Relaxed structures from a DFT study of P on S's site in free-standing monolayer SnS (puckered)

They can include metastable forms and reference structures, such as a clean host or a free molecule. Learned potentials proposed many of the starting structures, and made any amorphous part.

A slab (PS49Sn50, charge +2, net moment 1 μB), relaxed in r2SCAN+rVV10:
100
Lattice="19.7938 0 0 0 21.7673 0 0 0 19" pbc="T T F"
S 17.762 20.091 7.664
Sn 15.687 0.136 7.773
Sn 0.037 0.171 7.759
Sn 4.093 0.103 7.876
Sn 0.025 17.251 7.882
Sn 11.813 0.004 8
S 2.033 20.144 8.002
Sn 7.959 21.753 8.028
Sn 3.968 4.4 8.14
Sn 15.84 4.433 8.122
Sn 19.756 4.452 8.07
Sn 3.966 17.403 8.087
Sn 15.855 17.406 8.063
Sn 7.939 4.41 8.182
Sn 11.872 4.399 8.175
Sn 19.792 8.72 8.235
Sn 0.007 12.964 8.203
Sn 7.928 17.384 8.166
Sn 11.893 17.405 8.172
Sn 3.961 8.722 8.285
Sn 11.862 8.72 8.325
Sn 15.81 8.73 8.255
Sn 3.988 13.016 8.276
Sn 15.812 12.997 8.256
Sn 7.916 13.077 8.349
S 1.906 2.61 8.402
Sn 7.9 8.656 8.376
Sn 11.853 13.05 8.354
S 5.95 20.06 8.447
S 13.84 20.089 8.386
S 13.887 2.627 8.479
S 5.942 2.66 8.532
S 17.826 2.669 8.467
S 17.815 15.656 8.523
S 9.901 20.009 8.523
S 9.9 2.661 8.568
S 17.796 6.986 8.646
S 1.98 15.648 8.557
S 5.889 6.88 8.726
S 9.899 6.921 8.747
S 2.001 6.976 8.659
S 13.83 6.974 8.694
S 2 11.272 8.708
S 17.805 11.266 8.697
S 5.9 15.697 8.667
S 9.919 15.684 8.697
S 13.936 15.731 8.705
S 5.971 11.311 8.79
S 9.873 11.326 8.813
S 13.82 11.293 8.768
Sn 17.945 19.892 10.076
S 15.972 0.302 10.361
S 19.754 18.123 10.357
P 19.592 0.058 10.452
S 3.894 0.443 10.455
S 11.9 0.445 10.549
Sn 1.898 19.899 10.483
S 7.929 0.432 10.569
S 19.777 4.77 10.635
S 3.806 18.076 10.591
S 16.127 18.264 10.573
S 3.826 4.589 10.729
S 11.936 4.667 10.747
S 15.845 4.746 10.68
S 19.789 13.496 10.724
S 7.883 17.923 10.68
S 11.956 17.964 10.676
S 7.9 4.708 10.765
S 0.005 9.092 10.785
S 3.961 9.115 10.835
S 15.831 9.107 10.809
S 3.925 13.537 10.804
S 15.872 13.505 10.783
Sn 2.077 2.31 10.905
S 7.888 9.04 10.92
S 11.857 9.104 10.878
S 7.9 13.604 10.877
S 11.908 13.574 10.884
Sn 5.98 2.141 11.045
Sn 13.885 2.142 10.979
Sn 17.813 2.113 10.982
Sn 5.914 19.701 11.011
Sn 13.88 19.826 10.963
Sn 9.907 2.156 11.088
Sn 17.842 15.245 11.086
Sn 1.956 15.255 11.115
Sn 9.907 19.629 11.086
Sn 5.91 6.402 11.233
Sn 1.916 6.489 11.178
Sn 13.884 6.459 11.214
Sn 17.803 6.495 11.173
Sn 17.817 10.835 11.241
Sn 5.908 15.308 11.215
Sn 9.901 15.335 11.248
Sn 13.895 15.257 11.232
Sn 9.934 6.407 11.261
Sn 1.972 10.842 11.251
Sn 5.926 10.832 11.317
Sn 9.874 10.808 11.336
Sn 13.857 10.833 11.299

A slab (PS49Sn50, charge +2, net moment 1 μB), relaxed in r2SCAN+rVV10:
100
Lattice="19.7938 0 0 0 21.7673 0 0 0 19" pbc="T T F"
S 2.03 20.092 7.661
Sn 4.107 0.134 7.773
Sn 19.757 0.17 7.762
Sn 15.702 0.1 7.876
Sn 19.771 17.253 7.884
Sn 7.981 0.002 7.999
S 17.763 20.14 8.001
Sn 11.836 21.749 8.025
Sn 3.955 4.432 8.121
Sn 15.827 4.398 8.136
Sn 0.038 4.452 8.067
Sn 3.94 17.403 8.063
Sn 15.829 17.399 8.086
Sn 7.922 4.396 8.175
Sn 11.856 4.409 8.179
Sn 0.003 8.72 8.233
Sn 19.788 12.964 8.203
Sn 7.901 17.401 8.174
Sn 11.866 17.38 8.167
Sn 3.985 8.73 8.255
Sn 7.933 8.719 8.326
Sn 15.835 8.721 8.284
Sn 3.983 12.996 8.257
Sn 15.806 13.014 8.277
S 17.889 2.607 8.399
Sn 11.893 8.653 8.376
Sn 7.941 13.051 8.358
Sn 11.879 13.076 8.352
S 5.954 20.087 8.383
S 13.844 20.056 8.445
S 5.905 2.624 8.476
S 1.969 2.666 8.462
S 13.852 2.658 8.528
S 1.98 15.653 8.522
S 9.892 20.006 8.522
S 9.895 2.66 8.566
S 1.999 6.986 8.644
S 17.816 15.646 8.557
S 9.893 6.918 8.747
S 13.905 6.88 8.723
S 5.965 6.974 8.694
S 17.794 6.974 8.656
S 1.99 11.265 8.696
S 17.794 11.271 8.707
S 5.858 15.728 8.708
S 9.875 15.68 8.701
S 13.895 15.694 8.67
S 5.975 11.292 8.77
S 9.922 11.325 8.817
S 13.822 11.308 8.791
Sn 1.851 19.896 10.076
S 3.817 0.295 10.361
S 0.045 18.122 10.358
P 0.198 0.057 10.455
S 7.894 0.445 10.549
S 15.9 0.441 10.453
Sn 17.897 19.893 10.482
S 11.866 0.429 10.566
S 0.019 4.768 10.631
S 15.988 18.073 10.59
S 3.668 18.262 10.571
S 15.969 4.587 10.726
S 3.949 4.746 10.679
S 7.855 4.662 10.748
S 0.006 13.494 10.724
S 11.911 17.921 10.681
S 7.839 17.962 10.677
S 11.895 4.707 10.763
S 3.965 9.105 10.809
S 15.834 9.111 10.833
S 19.789 9.091 10.783
S 3.922 13.502 10.785
S 15.87 13.534 10.804
Sn 17.719 2.305 10.902
S 11.906 9.035 10.922
S 7.938 9.102 10.88
S 7.886 13.571 10.889
S 11.896 13.602 10.88
Sn 1.979 2.11 10.978
Sn 5.911 2.142 10.976
Sn 13.815 2.139 11.042
Sn 13.88 19.7 11.009
Sn 5.914 19.823 10.961
Sn 9.889 2.155 11.086
Sn 1.952 15.244 11.086
Sn 17.839 15.254 11.114
Sn 9.888 19.628 11.085
Sn 13.886 6.4 11.229
Sn 1.99 6.494 11.17
Sn 5.909 6.458 11.213
Sn 17.878 6.485 11.175
Sn 1.978 10.832 11.24
Sn 17.822 10.839 11.25
Sn 5.898 15.255 11.235
Sn 13.888 15.305 11.218
Sn 9.859 6.403 11.26
Sn 5.938 10.831 11.301
Sn 9.921 10.805 11.339
Sn 13.869 10.827 11.317
Sn 9.894 15.332 11.251

A slab (PS49Sn50, charge +2, net moment 3 μB), relaxed in r2SCAN+rVV10:
100
Lattice="19.7938 0 0 0 21.7673 0 0 0 19" pbc="T T F"
Sn 4.084 0.042 7.819
Sn 15.718 0.041 7.82
Sn 0.005 0.074 7.771
Sn 0.002 4.464 7.891
Sn 4.021 4.429 7.97
Sn 7.949 4.401 8.034
Sn 11.846 4.401 8.034
Sn 15.773 4.43 7.968
Sn 0.001 17.341 7.996
Sn 7.967 21.742 7.972
Sn 11.835 21.742 7.971
Sn -0.001 8.728 8.141
Sn 3.964 17.4 8.092
Sn 7.92 17.378 8.141
Sn 11.876 17.379 8.142
Sn 15.835 17.401 8.091
S 2.016 20.099 8.09
S 17.787 20.1 8.091
S 1.98 2.653 8.175
S 17.817 2.653 8.172
Sn 3.95 8.722 8.178
Sn 7.907 8.715 8.232
Sn 11.885 8.715 8.233
Sn 15.842 8.723 8.177
Sn -0.001 13.009 8.174
Sn 3.961 13.027 8.211
Sn 15.83 13.027 8.21
Sn 7.912 13.048 8.275
Sn 11.879 13.047 8.273
S 5.957 2.652 8.388
S 13.839 2.652 8.387
S 5.958 20.044 8.422
S 13.843 20.043 8.422
S 9.898 2.652 8.457
S 1.967 6.952 8.533
S 17.823 6.953 8.532
S 9.901 19.994 8.486
S 5.913 6.947 8.584
S 13.88 6.947 8.584
S 9.896 6.973 8.611
S 1.981 11.286 8.637
S 17.81 11.286 8.637
S 1.97 15.684 8.567
S 5.906 15.682 8.636
S 9.897 15.656 8.644
S 13.889 15.683 8.635
S 17.826 15.683 8.568
S 5.937 11.295 8.686
S 9.896 11.301 8.704
S 13.854 11.295 8.685
P 0.004 0.312 10.448
S 3.934 0.476 10.381
S 15.867 0.476 10.382
S 7.92 0.461 10.502
S 11.88 0.462 10.501
S -0.001 4.641 10.475
S 3.888 4.652 10.549
S 15.906 4.651 10.547
S 0.003 18.093 10.503
Sn 1.975 2.161 10.636
Sn 17.826 2.164 10.633
S 7.897 4.738 10.603
S 11.898 4.738 10.603
S 3.857 18.052 10.605
S 15.944 18.053 10.604
Sn 1.928 19.845 10.593
Sn 17.875 19.845 10.593
S -0.002 9.08 10.692
S 3.934 9.075 10.73
S 15.857 9.076 10.729
S -0.001 13.489 10.706
S 3.929 13.505 10.746
S 15.863 13.505 10.746
S 7.889 17.912 10.659
S 11.911 17.912 10.659
S 7.897 9.071 10.787
S 11.894 9.071 10.787
S 7.896 13.524 10.81
S 11.896 13.524 10.809
Sn 5.974 2.21 10.923
Sn 13.827 2.21 10.921
Sn 9.9 2.178 10.992
Sn 1.949 6.424 11.044
Sn 17.843 6.425 11.043
Sn 9.9 19.63 11.049
Sn 5.943 19.696 10.993
Sn 13.858 19.695 10.993
Sn 5.902 6.429 11.095
Sn 13.892 6.429 11.095
Sn 9.896 6.456 11.127
Sn 1.964 15.234 11.116
Sn 17.829 15.234 11.117
Sn 1.963 10.82 11.172
Sn 5.907 10.812 11.213
Sn 9.896 10.802 11.229
Sn 13.884 10.812 11.213
Sn 17.828 10.821 11.173
Sn 5.915 15.249 11.176
Sn 13.877 15.249 11.174
Sn 9.896 15.266 11.191

A slab (PS49Sn50, net moment 1 μB), relaxed in r2SCAN+rVV10:
100
Lattice="19.7938 0 0 0 21.7673 0 0 0 19" pbc="T T F"
Sn 0.006 21.745 7.917
Sn 3.997 0.029 7.985
Sn 7.926 0.004 8.032
Sn 11.863 0.006 8.031
Sn 15.79 0.034 7.975
Sn 0 17.379 7.973
Sn 3.964 17.412 8.022
Sn 7.92 17.4 8.03
Sn 11.873 17.401 8.03
Sn 15.828 17.416 8.021
Sn 0 4.324 8.12
Sn 3.922 4.341 8.109
Sn 15.867 4.348 8.103
Sn 7.91 4.362 8.087
Sn 11.885 4.36 8.087
Sn 0.002 8.683 8.093
Sn 3.955 8.692 8.09
Sn 7.918 8.701 8.089
Sn 11.875 8.703 8.089
Sn 15.841 8.692 8.09
Sn 0 13.042 8.058
Sn 3.959 13.05 8.064
Sn 15.836 13.048 8.064
Sn 7.915 13.068 8.078
Sn 11.881 13.067 8.08
S 17.793 20.024 8.235
S 2.004 20.021 8.263
S 17.815 15.676 8.448
S 5.951 20.034 8.43
S 13.843 20.038 8.427
S 5.925 2.62 8.496
S 9.899 2.633 8.492
S 13.872 2.616 8.493
S 17.821 2.601 8.548
S 1.981 6.957 8.538
S 5.944 6.969 8.517
S 9.898 6.957 8.522
S 13.85 6.972 8.518
S 17.818 6.956 8.537
S 1.981 11.318 8.506
S 5.94 11.325 8.51
S 9.899 11.342 8.514
S 13.856 11.322 8.512
S 17.814 11.317 8.506
S 1.977 15.674 8.45
S 5.936 15.673 8.477
S 9.899 15.664 8.477
S 13.861 15.677 8.479
S 9.897 20.033 8.461
S 1.968 2.592 8.557
P 19.787 0.305 10.488
S 3.966 0.368 10.536
S 15.836 0.363 10.528
S 3.918 17.906 10.542
S 15.885 17.92 10.543
S 19.789 17.923 10.492
S 7.918 0.439 10.565
S 11.878 0.437 10.564
S 0.003 4.767 10.646
S 3.969 4.794 10.629
S 7.911 4.774 10.621
S 11.886 4.773 10.62
S 15.825 4.797 10.624
S 0.002 9.148 10.618
S 15.835 9.147 10.617
S 3.963 9.15 10.616
S 7.924 9.155 10.616
S 11.871 9.155 10.616
S 0 13.515 10.581
S 3.95 13.521 10.59
S 7.911 13.524 10.606
S 11.886 13.524 10.608
S 15.845 13.521 10.59
S 7.913 17.855 10.553
S 11.882 17.856 10.552
Sn 1.909 19.723 10.788
Sn 17.894 19.736 10.752
Sn 5.92 2.142 11.014
Sn 13.874 2.137 11.011
Sn 9.897 2.169 11.017
Sn 1.98 10.882 11.038
Sn 5.94 10.884 11.04
Sn 9.897 10.892 11.043
Sn 13.856 10.882 11.041
Sn 17.817 10.882 11.038
Sn 1.978 15.258 10.988
Sn 5.932 15.262 11.009
Sn 9.897 15.261 11.015
Sn 13.863 15.26 11.011
Sn 17.816 15.262 10.986
Sn 5.918 19.599 10.969
Sn 9.896 19.581 10.991
Sn 13.874 19.602 10.968
Sn 1.954 2.028 11.083
Sn 17.837 2.036 11.072
Sn 1.975 6.502 11.071
Sn 5.931 6.521 11.05
Sn 9.898 6.504 11.051
Sn 13.863 6.523 11.05
Sn 17.82 6.501 11.069

A slab (PS49Sn50, net moment 1 μB), relaxed in r2SCAN+rVV10:
100
Lattice="19.7938 0 0 0 21.7673 0 0 0 19" pbc="T T F"
Sn 3.971 4.348 8.012
Sn 0.059 4.359 7.961
Sn 7.907 4.355 8.026
Sn 11.854 4.367 7.998
Sn 15.808 4.39 7.963
Sn 0.005 8.715 8.049
Sn 15.849 8.721 8.041
Sn 3.959 21.731 8.031
Sn 15.814 21.715 7.974
Sn 0 21.755 8.016
Sn 7.913 21.753 8.039
Sn 11.867 21.76 8.025
Sn 3.952 8.712 8.064
Sn 7.92 8.73 8.051
Sn 11.883 8.718 8.058
Sn 7.916 13.048 8.08
Sn 0.003 13.073 8.072
Sn 3.954 13.063 8.076
Sn 11.884 13.06 8.062
Sn 15.844 13.068 8.061
Sn 0.005 17.434 8.072
Sn 3.96 17.421 8.08
Sn 7.919 17.4 8.063
Sn 11.871 17.383 8.052
Sn 15.83 17.402 8.051
S 17.818 2.619 8.223
S 2.002 2.613 8.417
S 9.89 2.627 8.445
S 13.847 2.639 8.394
S 17.823 6.973 8.449
S 17.781 20.007 8.434
S 5.94 2.613 8.457
S 1.966 6.962 8.473
S 5.943 6.998 8.468
S 9.901 6.988 8.467
S 13.875 6.971 8.453
S 1.979 11.33 8.503
S 5.926 11.315 8.502
S 9.902 11.31 8.495
S 13.868 11.329 8.489
S 17.821 11.331 8.492
S 13.837 15.646 8.474
S 1.977 15.691 8.51
S 5.946 15.667 8.494
S 9.892 15.657 8.496
S 17.826 15.688 8.494
S 1.99 20.008 8.49
S 5.947 20.011 8.486
S 9.899 20.027 8.475
S 13.844 20.021 8.468
S 11.886 0.472 10.545
S 15.843 0.489 10.51
S 15.867 4.735 10.512
S 19.767 4.712 10.51
S 3.974 4.803 10.541
S 11.886 4.794 10.534
P 0.014 0.321 10.608
S 3.964 0.423 10.56
S 7.919 0.449 10.563
S 7.918 4.802 10.554
S 3.944 9.126 10.599
S 7.922 9.144 10.589
S 11.898 9.132 10.591
S 15.845 9.138 10.574
S 19.791 9.14 10.582
S -0.001 13.51 10.602
S 3.957 13.508 10.607
S 7.917 13.482 10.608
S 11.879 13.487 10.593
S 15.843 13.513 10.59
S 3.975 17.846 10.603
S 11.875 17.846 10.581
S 15.818 17.833 10.565
S 7.932 17.854 10.592
S 19.787 17.901 10.603
Sn 17.9 2.05 10.669
Sn 13.848 2.235 10.93
Sn 1.949 2.105 10.958
Sn 5.924 2.174 10.99
Sn 9.894 2.186 10.979
Sn 1.969 6.466 10.991
Sn 5.936 6.535 10.996
Sn 9.897 6.527 10.992
Sn 13.885 6.499 10.973
Sn 17.827 6.474 10.967
Sn 1.97 10.869 11.029
Sn 5.931 10.862 11.03
Sn 9.911 10.873 11.023
Sn 13.872 10.875 11.017
Sn 17.819 10.875 11.019
Sn 1.98 15.241 11.037
Sn 5.939 15.24 11.025
Sn 9.901 15.212 11.028
Sn 13.863 15.246 11.011
Sn 17.811 15.255 11.025
Sn 13.867 19.548 11
Sn 1.971 19.622 11.039
Sn 5.942 19.578 11.021
Sn 9.903 19.593 11.006
Sn 17.846 19.67 10.995

A slab (PS49Sn50, charge +1), relaxed in r2SCAN+rVV10:
100
Lattice="19.7938 0 0 0 21.7673 0 0 0 19" pbc="T T F"
Sn 19.791 21.509 7.639
Sn 15.76 4.474 7.947
Sn 0.016 17.28 7.903
Sn 11.881 21.759 7.94
Sn 15.832 21.76 7.875
Sn 7.934 0.009 7.981
Sn 3.967 0.068 8.037
Sn 8.017 4.396 8.049
Sn 11.901 4.353 7.994
Sn 15.83 8.72 8.023
Sn 11.885 8.753 8.021
Sn 0.005 13.009 8.015
Sn 3.961 13.03 8.041
Sn 7.875 13.047 8.036
Sn 11.828 12.998 8.029
Sn 15.824 13.034 7.997
Sn 15.823 17.349 7.959
Sn 3.977 17.366 7.968
Sn 7.918 17.382 7.984
Sn 11.874 17.391 7.966
Sn 19.742 4.408 8.115
Sn 3.899 8.733 8.107
Sn 7.944 8.706 8.088
Sn 19.77 8.732 8.071
Sn 4.129 4.621 8.206
S 17.804 19.916 8.222
S 2.043 19.977 8.25
S 17.739 2.783 8.329
S 13.881 20.026 8.342
S 9.936 2.616 8.448
S 13.869 2.619 8.37
S 2.014 15.611 8.417
S 13.832 15.631 8.431
S 17.808 15.607 8.391
S 9.9 15.667 8.433
S 9.888 20.033 8.39
S 5.92 20.079 8.418
S 5.975 2.752 8.489
S 5.788 6.787 8.497
S 9.904 7.007 8.492
S 13.829 7.032 8.482
S 17.816 6.966 8.482
S 9.803 11.232 8.46
S 1.993 11.279 8.5
S 5.939 11.305 8.517
S 13.832 11.307 8.463
S 17.807 11.312 8.481
S 5.943 15.644 8.459
S 1.959 7.02 8.567
S 1.443 2.228 8.88
P 0.223 0.831 10.034
S 15.922 0.424 10.392
S 0.014 17.805 10.415
S 11.927 0.408 10.478
S 7.954 0.453 10.518
S 11.894 4.783 10.532
S 15.777 4.832 10.502
S 0.006 13.482 10.54
S 15.817 13.495 10.529
S 3.93 17.882 10.499
S 7.92 17.854 10.505
S 11.907 17.888 10.487
S 15.885 17.87 10.496
S 4.065 0.447 10.601
S 7.962 4.812 10.598
S 7.832 9.031 10.609
S 3.963 9.14 10.641
S 11.854 9.175 10.566
S 15.823 9.157 10.555
S 19.763 9.158 10.608
S 11.823 13.441 10.556
S 3.963 13.482 10.573
S 7.92 13.516 10.569
S 3.861 4.726 10.727
S 19.734 4.823 10.651
Sn 1.941 19.603 10.789
Sn 17.854 19.579 10.753
Sn 13.941 2.139 10.894
Sn 17.856 2.269 10.85
Sn 17.814 15.22 10.941
Sn 9.914 19.592 10.929
Sn 13.882 19.634 10.891
Sn 9.979 2.149 10.974
Sn 6.061 2.213 11.007
Sn 9.954 6.53 11.03
Sn 13.839 6.54 11.013
Sn 17.745 6.554 11.029
Sn 9.85 10.836 11.003
Sn 1.959 10.886 11.043
Sn 13.847 10.891 11.006
Sn 17.786 10.894 11.024
Sn 1.981 15.224 10.966
Sn 5.935 15.232 10.995
Sn 9.884 15.246 10.973
Sn 13.817 15.19 10.959
Sn 5.947 19.584 10.953
Sn 5.95 6.495 11.069
Sn 1.912 6.556 11.099
Sn 5.922 10.871 11.051
Sn 2.192 2.061 11.361

A slab (PS49Sn50, charge +1), relaxed in r2SCAN+rVV10:
100
Lattice="19.7938 0 0 0 21.7673 0 0 0 19" pbc="T T F"
Sn 19.482 0.189 7.632
Sn 15.608 0.096 7.957
Sn 0.119 4.279 7.991
Sn 15.655 4.511 8.047
Sn 15.885 8.623 8.047
Sn 15.831 17.453 8.041
Sn 11.788 0.002 8.063
Sn 4.016 4.357 8.088
Sn 7.881 4.367 8.087
Sn 11.707 4.492 8.076
Sn 0.025 8.68 8.068
Sn 3.922 8.719 8.086
Sn 7.781 8.825 8.106
Sn 11.721 8.877 8.123
Sn 3.872 13.112 8.122
Sn 7.895 13.058 8.149
Sn 11.957 13.057 8.099
Sn 15.87 13.051 8.06
Sn 19.774 13.058 8.079
Sn 7.988 17.401 8.135
Sn 11.899 17.397 8.095
Sn 0.021 17.464 8.125
Sn 4.096 0.052 8.2
Sn 4.053 17.313 8.242
S 17.634 20.169 8.229
Sn 7.923 21.748 8.168
S 18.087 2.306 8.296
S 2.093 2.583 8.414
S 13.684 2.794 8.462
S 14.103 6.678 8.491
S 2 6.942 8.501
S 17.859 6.933 8.466
S 9.777 7.154 8.541
S 10.089 11.139 8.511
S 13.897 11.33 8.509
S 17.831 11.304 8.494
S 6.055 15.53 8.532
S 13.885 15.676 8.509
S 17.846 15.749 8.503
S 13.772 20.048 8.476
S 5.972 2.599 8.578
S 9.842 2.66 8.553
S 5.903 7.031 8.568
S 1.95 11.345 8.563
S 5.866 11.427 8.573
S 1.967 15.721 8.589
S 9.914 15.657 8.557
S 5.964 19.993 8.628
S 9.883 19.99 8.557
S 2.062 20.142 8.887
P 0.695 21.441 9.995
S 15.692 0.593 10.491
S 0.051 4.734 10.529
S 15.905 17.992 10.548
S 11.83 0.473 10.586
S 16.154 4.391 10.583
S 3.972 4.762 10.63
S 7.881 4.86 10.611
S 11.747 4.978 10.614
S 15.878 9.121 10.576
S 19.788 9.104 10.609
S 3.907 9.166 10.625
S 11.943 13.512 10.633
S 15.865 13.505 10.588
S 19.743 13.516 10.615
S 11.92 17.835 10.63
S 7.935 0.435 10.698
S 4.091 0.474 10.729
S 12.107 8.914 10.651
S 7.828 9.303 10.652
S 8.101 13.297 10.677
S 3.895 13.573 10.673
S 7.972 17.821 10.675
S 19.72 17.906 10.671
Sn 17.709 2.279 10.819
S 4.154 17.6 10.777
Sn 17.911 19.868 10.777
Sn 1.926 1.883 10.909
Sn 13.729 2.291 10.992
Sn 17.88 6.402 10.992
Sn 1.987 6.47 11.037
Sn 13.692 6.718 11.018
Sn 13.936 10.834 11.041
Sn 17.83 10.855 11.032
Sn 13.912 15.258 11.042
Sn 17.786 15.272 11.047
Sn 13.889 19.617 11.02
Sn 5.999 2.245 11.139
Sn 9.873 2.192 11.085
Sn 5.88 6.536 11.094
Sn 9.764 6.658 11.08
Sn 1.92 10.852 11.09
Sn 5.811 10.948 11.115
Sn 9.762 11.043 11.057
Sn 1.889 15.225 11.12
Sn 9.967 15.2 11.088
Sn 5.873 15.284 11.093
Sn 9.957 19.568 11.096
Sn 6.015 19.519 11.152
Sn 1.961 19.378 11.368

A slab (PS49Sn50, charge +1), relaxed in r2SCAN+rVV10:
100
Lattice="19.7938 0 0 0 21.7673 0 0 0 19" pbc="T T F"
Sn 0.106 0.091 7.793
Sn 15.701 0.135 7.817
S 17.79 20.095 7.762
Sn 0.034 17.32 7.942
Sn 4.013 0.009 8.027
Sn 11.801 0.024 8.023
Sn 15.828 4.441 8.086
Sn 3.987 17.386 8.084
Sn 7.943 17.369 8.135
Sn 11.906 17.427 8.143
Sn 15.874 17.45 8.068
Sn 7.911 21.761 8.103
Sn 7.888 4.385 8.199
Sn 11.849 4.385 8.163
Sn 19.784 4.382 8.157
Sn 0.01 8.694 8.215
Sn 11.841 8.722 8.24
Sn 15.822 8.708 8.201
Sn 0.009 12.991 8.168
Sn 3.978 13.035 8.228
Sn 15.821 13.004 8.183
Sn 3.9 4.32 8.26
Sn 3.951 8.697 8.265
Sn 7.887 8.657 8.305
Sn 7.923 13.084 8.257
Sn 11.877 13.056 8.262
S 2.026 20.047 8.323
S 13.827 20.093 8.387
S 13.873 2.624 8.474
S 17.783 2.684 8.461
S 1.969 15.661 8.547
S 17.809 15.676 8.487
S 5.948 20.02 8.525
S 9.886 20.029 8.531
S 1.888 2.527 8.627
S 5.91 2.632 8.604
S 9.876 2.647 8.571
S 13.812 6.995 8.629
S 17.815 6.961 8.619
S 17.807 11.283 8.63
S 5.949 15.649 8.602
S 9.944 15.672 8.626
S 5.9 6.905 8.699
S 9.88 6.924 8.686
S 1.993 6.966 8.683
S 1.994 11.293 8.662
S 5.958 11.332 8.71
S 9.903 11.347 8.71
S 13.836 11.284 8.666
S 13.945 15.762 8.65
Sn 17.999 19.887 10.177
P 19.571 0.186 10.418
S 15.91 0.299 10.392
S 19.708 18.047 10.444
S 3.941 0.388 10.6
S 7.913 0.432 10.638
S 11.889 0.452 10.567
S 15.805 4.795 10.633
S 3.921 17.885 10.594
S 11.953 17.947 10.65
S 16.116 18.265 10.591
S 11.913 4.704 10.718
S 19.764 4.75 10.702
S 15.831 9.115 10.741
S 15.859 13.5 10.705
S 19.779 13.509 10.687
S 7.934 17.858 10.658
S 3.884 4.68 10.805
S 7.896 4.727 10.76
S 3.964 9.138 10.802
S 7.912 9.11 10.834
S 11.854 9.128 10.784
S 19.786 9.123 10.751
S 3.932 13.548 10.755
S 7.934 13.571 10.785
S 11.935 13.561 10.792
Sn 1.978 19.736 10.881
Sn 13.887 2.145 10.975
Sn 17.778 2.091 10.976
Sn 17.829 15.257 11.04
Sn 13.884 19.819 10.959
Sn 1.928 1.967 11.112
Sn 5.943 2.143 11.122
Sn 9.885 2.169 11.093
Sn 17.792 6.487 11.15
Sn 1.967 15.261 11.092
Sn 5.931 19.572 11.066
Sn 9.918 19.609 11.076
Sn 5.884 6.432 11.222
Sn 9.91 6.439 11.204
Sn 1.923 6.468 11.208
Sn 13.862 6.503 11.153
Sn 13.855 10.844 11.198
Sn 1.967 10.858 11.199
Sn 5.937 10.866 11.238
Sn 9.888 10.859 11.236
Sn 17.808 10.856 11.173
Sn 5.936 15.296 11.151
Sn 9.918 15.306 11.171
Sn 13.905 15.252 11.165

A slab (PS49Sn50, charge +1, net moment 2 μB), relaxed in r2SCAN+rVV10:
100
Lattice="19.7938 0 0 0 21.7673 0 0 0 19" pbc="T T F"
Sn 4.037 0.026 7.902
Sn 19.792 0.004 7.872
Sn 7.953 -0.002 8.012
Sn 15.789 0.027 7.977
Sn 3.992 4.416 7.996
Sn 7.95 4.383 8.047
Sn 19.73 4.398 8.007
Sn 19.789 17.363 8.006
Sn 11.87 21.754 8.033
Sn 11.889 4.372 8.084
Sn 15.831 4.365 8.082
Sn 3.949 8.718 8.117
Sn 11.873 8.719 8.149
Sn 15.838 8.708 8.147
Sn 19.79 8.711 8.118
Sn 3.961 13.04 8.128
Sn 15.831 13.036 8.14
Sn 19.791 13.03 8.119
Sn 3.96 17.397 8.056
Sn 7.918 17.391 8.089
Sn 11.875 17.396 8.094
Sn 15.832 17.404 8.075
S 1.968 2.637 8.231
Sn 7.913 8.705 8.159
Sn 7.909 13.063 8.162
Sn 11.873 13.054 8.18
S 2 20.067 8.217
S 17.808 20.041 8.273
S 5.944 2.645 8.409
S 5.948 20.047 8.436
S 9.909 2.638 8.48
S 13.867 2.62 8.49
S 17.81 2.622 8.48
S 1.977 6.965 8.52
S 5.919 6.951 8.532
S 17.825 6.954 8.549
S 1.974 15.669 8.502
S 5.924 15.673 8.545
S 17.817 15.671 8.515
S 9.899 20.018 8.486
S 13.854 20.027 8.465
S 9.894 6.963 8.558
S 13.849 6.982 8.553
S 1.981 11.303 8.561
S 5.942 11.313 8.583
S 9.884 11.32 8.599
S 13.852 11.302 8.595
S 17.81 11.303 8.574
S 9.896 15.663 8.557
S 13.866 15.672 8.551
P 19.769 0.347 10.479
S 15.851 0.398 10.533
S 3.938 0.467 10.463
S 7.911 0.463 10.54
S 0.013 17.963 10.524
S 11.879 0.439 10.567
S 0.034 4.7 10.564
S 3.911 4.695 10.559
S 7.898 4.755 10.601
S 11.887 4.765 10.628
S 15.83 4.783 10.617
S 0.002 13.502 10.645
S 7.893 17.88 10.612
S 11.882 17.875 10.619
S 15.889 17.93 10.599
S 3.89 17.959 10.573
Sn 1.932 2.084 10.67
S 0.005 9.121 10.657
S 3.953 9.121 10.656
S 7.899 9.106 10.699
S 11.865 9.127 10.693
S 15.848 9.11 10.687
S 3.943 13.511 10.658
S 7.901 13.525 10.695
S 11.882 13.515 10.71
S 15.847 13.509 10.671
Sn 1.903 19.766 10.741
Sn 17.854 19.72 10.804
Sn 5.958 2.22 10.941
Sn 17.809 2.113 11.019
Sn 9.903 2.176 11.012
Sn 13.862 2.153 11.017
Sn 1.97 6.463 11.041
Sn 1.974 15.25 11.049
Sn 5.922 19.628 10.986
Sn 9.894 19.607 11.029
Sn 13.863 19.625 11.013
Sn 5.905 6.464 11.05
Sn 9.899 6.487 11.083
Sn 13.86 6.512 11.084
Sn 17.829 6.463 11.071
Sn 13.861 10.848 11.125
Sn 1.977 10.858 11.097
Sn 5.922 10.853 11.114
Sn 9.881 10.853 11.128
Sn 17.826 10.854 11.108
Sn 17.819 15.238 11.06
Sn 5.921 15.254 11.084
Sn 9.892 15.258 11.1
Sn 13.865 15.251 11.089
